Relaxed point defects in Cd3BeTe4 (P-43m)

Each is one defect in a periodic cell, named by the atoms that it adds and removes. Nearby atoms may have rearranged, and its site needn't be the most stable one. Unless it was free, the lattice is the bulk crystal's, which may come from another functional.

One interstitial Ni atom (Be12Cd36NiTe48), loosely relaxed in r2SCAN+rVV10:
97
Lattice="6.293 12.5861 6.293 6.293 6.293 -12.5861 -6.293 12.5861 -6.293" pbc="T T T"
Cd 0.007 15.74 -15.747
Te 4.855 13.987 -13.999
Te 1.45 17.459 -14.049
Te 4.898 20.326 -13.969
Be 6.294 12.552 -12.575
Cd 3.135 15.732 -12.6
Be 0.002 18.882 -12.618
Be 6.309 18.867 -12.559
Cd 3.142 22.027 -12.578
Be 6.284 25.14 -12.588
Te 1.422 14.019 -11.152
Te 7.714 14.017 -11.163
Te 4.856 17.431 -11.157
Te -1.452 17.47 -11.188
Te 1.422 20.306 -11.169
Te 7.701 26.575 -11.155
Te 4.862 11.125 -11.136
Te 4.85 23.732 -11.142
Cd 3.154 6.303 -9.457
Cd 6.358 9.416 -9.47
Cd 0.054 15.834 -9.482
Cd 3.154 18.893 -9.458
Cd 0.014 9.444 -9.437
Cd 3.125 12.563 -9.43
Cd 9.437 12.617 -9.439
Cd 6.283 15.721 -9.436
Cd 6.296 22.02 -9.445
Cd 3.146 25.196 -9.441
Te 4.875 7.741 -7.76
Te -1.433 14.011 -7.839
Te 7.74 11.146 -7.746
Te 1.389 11.176 -7.715
Te 4.858 13.996 -7.735
Te 7.729 17.435 -7.738
Te 1.463 17.463 -7.713
Te 4.876 20.298 -7.737
Te 1.435 23.735 -7.748
Te 7.743 23.73 -7.738
Te 4.881 26.606 -7.733
Cd 3.127 9.45 -6.344
Be -0.129 12.613 -6.257
Be 6.286 12.559 -6.305
Cd 3.147 15.701 -6.288
Cd 9.43 15.717 -6.298
Cd -3.089 15.782 -6.297
Be 0.013 18.895 -6.299
Be 6.296 18.859 -6.297
Cd 3.158 22.02 -6.325
Cd 9.453 22.006 -6.302
Be 6.303 25.158 -6.304
Cd 3.148 28.306 -6.314
Ni -2.38 13.277 -5.626
Te 1.422 7.735 -4.877
Te -1.461 11.043 -4.874
Te 4.84 11.142 -4.878
Te -4.83 13.951 -4.935
Te 1.398 14.019 -4.873
Te 7.711 14.004 -4.876
Te 4.855 17.431 -4.87
Te 11.144 17.43 -4.875
Te 1.447 20.32 -4.88
Te 7.722 20.308 -4.873
Te 4.866 23.722 -4.886
Te -1.41 17.495 -4.847
Cd 3.138 6.31 -3.156
Cd 6.285 9.444 -3.166
Cd 3.141 12.615 -3.179
Cd -0.012 15.726 -3.158
Cd 6.289 15.72 -3.158
Cd 3.144 18.873 -3.163
Cd -0.019 22 -3.173
Cd 3.11 25.152 -3.213
Cd 0.046 9.405 -3.066
Cd -3.081 12.61 -3.103
Te 7.734 17.441 -1.459
Te 4.873 20.287 -1.455
Te 1.435 23.703 -1.482
Te 1.447 4.848 -1.438
Te 4.869 7.724 -1.448
Te 1.454 11.176 -1.434
Te 4.858 14.01 -1.446
Te 1.433 17.439 -1.446
Te -1.427 20.304 -1.427
Cd 3.146 9.424 -0.013
Be 6.282 12.565 -0.022
Cd 3.152 15.731 -0.014
Be 6.299 18.858 -0.011
Cd 3.101 21.956 -0.044
Be 0.002 25.112 -0.043
Te 4.849 11.141 1.418
Te 1.447 14.019 1.435
Te 7.7 14.018 1.393
Te 4.87 17.434 1.43
Cd 3.152 12.584 3.144
Cd 6.302 15.717 3.147
Cd 3.155 18.876 3.13
Te 4.875 13.995 4.852

One interstitial Ni atom (Be12Cd36NiTe48, charge -2), relaxed in r2SCAN+rVV10:
97
Lattice="6.293 12.5861 6.293 6.293 6.293 -12.5861 -6.293 12.5861 -6.293" pbc="T T T"
Te 1.141 20.286 -17.502
Cd 0.12 15.865 -15.703
Te 1.652 17.662 -14.221
Te 4.872 26.644 -14.001
Te 4.911 20.293 -13.738
Cd 3.17 15.844 -12.729
Be 0.111 18.837 -12.689
Cd 3.158 9.488 -12.608
Be 0.042 12.669 -12.579
Cd 3.155 22.076 -12.535
Be 6.34 18.881 -12.425
Te 4.89 11.203 -11.212
Te 1.475 14.156 -11.215
Te -1.397 17.509 -11.203
Te 1.427 20.337 -11.175
Te 4.879 17.409 -11.102
Te 4.863 23.806 -11.128
Cd 3.189 12.691 -9.562
Cd 3.178 18.931 -9.485
Cd 6.321 22.079 -9.454
Cd 3.153 6.343 -9.45
Cd 6.229 9.48 -9.445
Cd -3.212 12.664 -9.425
Cd 6.306 15.682 -9.44
Cd 0.02 15.848 -9.444
Cd 3.194 25.283 -9.419
Te 1.633 10.985 -7.941
Te -1.291 13.957 -7.87
Te 7.752 11.17 -7.766
Te 7.728 17.439 -7.759
Te 4.898 20.347 -7.753
Te 4.891 7.717 -7.717
Te 4.856 14.03 -7.726
Te 1.458 17.559 -7.741
Te 1.474 23.809 -7.747
Te 7.743 23.812 -7.735
Te 4.924 26.708 -7.734
Be 0.27 12.362 -6.56
Cd 3.165 3.199 -6.298
Be 6.283 12.562 -6.328
Cd 9.386 15.708 -6.292
Cd 3.148 15.822 -6.323
Be 6.313 18.882 -6.319
Be 12.404 18.868 -6.321
Be 0.076 19.111 -6.345
Cd 3.253 22.133 -6.331
Cd 3.181 9.362 -6.235
Cd -2.748 15.394 -5.753
Ni -0.938 13.576 -5.373
Te -1.314 11.068 -4.996
Te 1.557 13.956 -4.992
Te 4.837 11.187 -4.876
Te 7.687 14.003 -4.865
Te 11.071 17.4 -4.853
Te 4.861 17.501 -4.858
Te -1.335 17.789 -4.934
Te 7.737 20.331 -4.908
Te 1.551 20.446 -4.884
Te 1.429 7.701 -4.823
Te 4.886 23.839 -4.848
Cd -2.748 13.192 -3.559
Cd -0.56 15.382 -3.547
Cd -3.126 6.365 -3.171
Cd 6.343 9.537 -3.207
Cd 6.283 15.756 -3.167
Cd 0.013 22.031 -3.161
Cd 6.212 21.969 -3.21
Cd 0.085 3.266 -3.077
Cd 3.148 6.245 -3.098
Cd 0.016 9.488 -3.113
Cd 3.148 12.646 -3.109
Cd 3.04 18.818 -3.104
Te 1.226 17.317 -1.606
Te 4.897 7.836 -1.533
Te 7.722 17.479 -1.454
Te -1.376 7.717 -1.434
Te 1.441 11.205 -1.4
Te 4.859 14.078 -1.411
Te 4.806 20.293 -1.449
Te 1.376 23.789 -1.437
Te 1.657 4.716 -1.281
Be 0.116 6.23 -0.082
Cd 3.063 15.858 -0.093
Be 0.039 18.84 -0.057
Cd 3.178 9.459 -0.038
Be 6.306 12.629 -0.006
Be 6.277 18.893 -0.002
Cd 3.091 22.068 -0.02
Te 1.446 7.753 1.382
Te 4.88 11.172 1.413
Te 7.708 14.091 1.415
Te 4.854 17.45 1.424
Te 1.411 20.327 1.41
Te 1.505 14.076 1.469
Cd 3.162 6.386 3.128
Cd 3.161 12.593 3.133
Te 4.822 14.068 4.791

One interstitial Ni atom (Be12Cd36NiTe48, charge -1, atomic moments summing to 0.5 μB), relaxed in r2SCAN+rVV10:
97
Lattice="6.293 12.5861 6.293 6.293 6.293 -12.5861 -6.293 12.5861 -6.293" pbc="T T T"
Te 1.244 20.317 -17.487
Cd 0.098 15.837 -15.738
Te 1.626 17.621 -14.21
Te 4.912 20.315 -13.84
Cd 3.167 15.822 -12.714
Be 0.111 18.877 -12.69
Cd 3.158 9.483 -12.619
Be 0.042 12.648 -12.602
Cd 3.166 22.087 -12.565
Be 6.354 18.871 -12.502
Te 4.89 11.198 -11.214
Te 1.477 14.121 -11.215
Te -1.38 17.514 -11.217
Te 1.454 20.345 -11.186
Te 4.881 17.434 -11.143
Te 4.88 23.796 -11.146
Cd 3.16 6.352 -9.453
Cd -3.184 12.649 -9.452
Cd 3.207 12.686 -9.542
Cd 6.313 15.72 -9.456
Cd 0.034 15.828 -9.474
Cd 3.187 18.937 -9.487
Cd 6.329 22.062 -9.461
Cd 6.253 9.503 -9.447
Cd 3.198 25.271 -9.436
Te 1.609 11.037 -7.905
Te 7.764 11.185 -7.768
Te -1.297 13.969 -7.838
Te 1.476 17.522 -7.756
Te 7.75 17.452 -7.764
Te 4.902 20.345 -7.754
Te 1.482 23.799 -7.755
Te 7.749 23.795 -7.753
Te 4.903 7.737 -7.741
Te 4.885 14.04 -7.737
Te 4.928 26.693 -7.746
Be 0.235 12.417 -6.52
Be 0.079 19.02 -6.35
Cd 3.178 3.193 -6.308
Be 0.011 6.311 -6.302
Cd 3.204 9.397 -6.255
Be 6.316 12.589 -6.322
Cd 9.432 15.731 -6.306
Cd 3.186 15.814 -6.326
Be 6.325 18.889 -6.326
Be 12.481 18.876 -6.329
Cd 3.226 22.103 -6.326
Cd -2.862 15.495 -5.967
Ni -0.992 13.646 -5.301
Te -1.312 11.104 -4.98
Te 1.545 13.972 -4.982
Te 4.871 11.194 -4.875
Te 7.727 14.03 -4.877
Te 11.11 17.44 -4.864
Te 4.887 17.497 -4.868
Te -1.365 17.676 -4.915
Te 7.749 20.333 -4.912
Te 1.521 20.396 -4.889
Te 4.887 23.817 -4.868
Te 1.45 7.722 -4.844
Cd -2.85 12.986 -3.447
Cd -0.317 15.502 -3.425
Cd -3.117 6.359 -3.177
Cd 6.345 9.511 -3.194
Cd 6.31 15.763 -3.171
Cd 0.032 22.046 -3.174
Cd 6.251 21.993 -3.21
Cd 0.065 3.238 -3.103
Cd 3.166 6.271 -3.128
Cd 0.029 9.474 -3.123
Cd 3.182 12.649 -3.119
Cd 3.1 18.85 -3.123
Te 1.301 17.345 -1.588
Te 4.908 7.8 -1.503
Te 7.745 17.481 -1.46
Te 4.844 20.311 -1.452
Te -1.374 7.72 -1.438
Te 1.466 11.199 -1.43
Te 4.891 14.075 -1.423
Te -1.4 20.351 -1.437
Te 1.414 23.788 -1.445
Te 1.63 4.752 -1.33
Be 0.104 6.251 -0.065
Cd 3.113 15.827 -0.073
Be 0.041 18.849 -0.062
Cd 3.194 9.469 -0.038
Be 6.325 12.623 -0.014
Cd 3.122 22.06 -0.024
Te 1.456 7.765 1.38
Te 4.891 11.182 1.412
Te 1.493 14.063 1.437
Te 7.726 14.085 1.408
Te 4.872 17.459 1.42
Te 1.427 20.324 1.396
Cd 3.166 6.388 3.124
Cd 3.169 12.607 3.123
Te 4.844 14.061 4.808
